Relaxed structures from a DFT study of a free-standing (101) film of 8 cation layers cut from polar orthorhombic (Pca21) Hf0.5Zr0.5O2; polar axis c, Hf and Zr in alternate planes, with 1 × (NH2⁻ added on the positive face and H⁺ added on the negative face) per 37 Å² cell

They can include metastable forms, forms that only their symmetry keeps from distorting, and reference structures, such as a clean host or a free molecule. Many lattices were held, and may come from another functional. Learned potentials proposed many of the starting structures, and made any amorphous part.

A film (3 H, 8 Hf, 1 N, 32 O and 8 Zr atoms), relaxed in r2SCAN+rVV10:
52
Lattice="5.0387 0 0 0 7.3042 0 0 0 29" pbc="T T F"
H 4.241 1.653 6.981
H 3.8 0.133 7.387
O 1.952 5.98 7.454
N 4.368 0.929 7.682
O 1.972 2.286 8.171
Zr 1.235 4.304 8.331
Hf 1.261 0.348 8.426
O 4.385 3.758 8.421
O 0.377 6.057 9.397
Zr 3.659 2.264 9.687
O 2.716 0.139 9.969
O 2.267 4.066 10.059
O 0.383 1.355 10.178
Hf 3.751 5.597 10.38
O 4.649 3.928 11.085
Zr 1.361 0.338 11.741
O 2.76 2.047 11.746
Hf 1.367 3.679 12.047
O 2.305 5.615 11.993
O 4.613 6.635 11.968
O 0.426 1.987 12.845
O 2.297 0.186 13.665
O 0.398 4.664 13.719
Zr 3.692 5.711 13.651
Hf 3.685 1.803 13.79
O 2.73 3.679 13.768
O 4.638 0.101 14.63
Zr 1.337 3.801 15.429
O 4.637 2.747 15.505
O 2.699 5.584 15.499
O 2.301 1.801 15.582
Hf 1.335 7.23 15.651
O 0.342 5.493 16.398
Zr 3.689 1.933 17.197
O 0.37 0.839 17.34
O 2.329 3.696 17.3
O 2.721 7.21 17.416
Hf 3.668 5.313 17.457
O 4.693 3.591 18.215
Zr 1.347 7.3 19.05
O 2.661 1.822 19.101
O 2.3 5.307 19.228
O 4.625 6.254 19.163
Hf 1.283 3.483 19.421
O 0.311 1.662 20.043
Zr 3.71 5.415 20.834
Hf 3.589 1.566 20.897
O 0.328 4.411 20.935
O 2.328 7.269 20.916
O 2.856 3.415 21.158
H 0.46 7.14 22.019
O 4.529 7.144 21.967

A film (3 H, 8 Hf, 1 N, 32 O and 8 Zr atoms), relaxed in r2SCAN+rVV10:
52
Lattice="5.0387 0 0 0 7.3042 0 0 0 30.1" pbc="T T F"
H 1.088 6.139 6.996
N 0.728 6.081 7.946
H 4.747 6.051 7.885
O 2.266 2.073 9.27
Zr 1.367 4.233 9.364
O 2.885 5.847 9.393
Hf 1.543 0.139 9.592
O 4.62 3.518 9.564
O 0.532 5.913 10.528
O 0.371 1.177 11.044
Zr 3.689 2.28 10.976
O 2.795 0.238 11.224
O 2.256 3.942 11.166
Hf 3.729 5.59 11.308
O 4.61 3.913 12.18
Zr 1.333 0.319 12.847
O 2.718 2.078 12.92
O 2.309 5.62 13.023
O 4.622 6.629 13.02
Hf 1.346 3.721 13.143
O 0.366 1.982 13.848
O 2.285 0.184 14.749
Zr 3.687 5.728 14.682
O 0.394 4.683 14.811
Hf 3.668 1.814 14.889
O 2.718 3.707 14.866
O 4.644 0.113 15.693
Zr 1.343 3.829 16.525
O 4.647 2.757 16.583
O 2.714 5.606 16.578
O 2.301 1.815 16.667
Hf 1.335 7.239 16.734
O 0.356 5.514 17.496
Zr 3.695 1.951 18.282
O 0.37 0.855 18.423
O 2.338 3.714 18.385
Hf 3.67 5.336 18.538
O 2.724 7.23 18.501
O 4.701 3.609 19.293
Zr 1.35 0.014 20.133
O 2.664 1.842 20.185
O 4.627 6.275 20.248
O 2.304 5.327 20.311
Hf 1.286 3.502 20.505
O 0.315 1.682 21.128
Zr 3.712 5.436 21.918
Hf 3.591 1.586 21.981
O 0.33 4.431 22.018
O 2.33 7.289 21.999
O 2.859 3.435 22.243
H 0.461 7.161 23.104
O 4.531 7.164 23.053

A film (3 H, 8 Hf, 1 N, 32 O and 8 Zr atoms), relaxed in r2SCAN+rVV10:
52
Lattice="5.0387 0 0 0 7.3042 0 0 0 29.7" pbc="T T F"
H 4.806 1.177 7.018
H 4.295 7.009 7.537
N 5.019 0.411 7.643
O 2.598 5.772 8.787
O 2.234 2.142 8.892
Zr 1.376 4.092 9.034
Hf 1.42 0.216 9.113
O 4.544 3.534 9.151
O 0.375 5.93 9.879
Zr 3.708 2.238 10.551
O 0.421 1.23 10.725
O 2.806 0.197 10.761
O 2.247 3.932 10.787
Hf 3.695 5.578 10.82
O 4.622 3.937 11.748
Zr 1.365 0.306 12.427
O 2.749 2.062 12.498
O 4.652 6.581 12.535
O 2.307 5.615 12.589
Hf 1.339 3.703 12.746
O 0.393 1.977 13.454
Zr 3.706 5.719 14.226
O 2.321 0.172 14.326
O 2.738 3.7 14.441
O 0.412 4.676 14.399
Hf 3.689 1.806 14.473
O 4.683 0.09 15.241
Zr 1.37 3.82 16.107
O 2.747 5.596 16.146
O 2.329 1.802 16.244
O 4.673 2.746 16.164
Hf 1.362 7.223 16.305
O 0.391 5.505 17.079
Zr 3.721 1.941 17.861
O 0.396 0.841 17.993
O 2.367 3.704 17.961
Hf 3.698 5.327 18.108
O 2.752 7.219 18.076
O 4.729 3.599 18.869
Zr 1.376 0.003 19.706
O 2.689 1.832 19.761
O 4.654 6.265 19.822
O 2.333 5.316 19.885
Hf 1.313 3.493 20.081
O 0.34 1.671 20.7
Zr 3.74 5.426 21.491
Hf 3.619 1.575 21.557
O 0.359 4.422 21.592
O 2.358 7.277 21.573
O 2.889 3.424 21.82
O 4.558 7.153 22.629
H 0.488 7.149 22.682
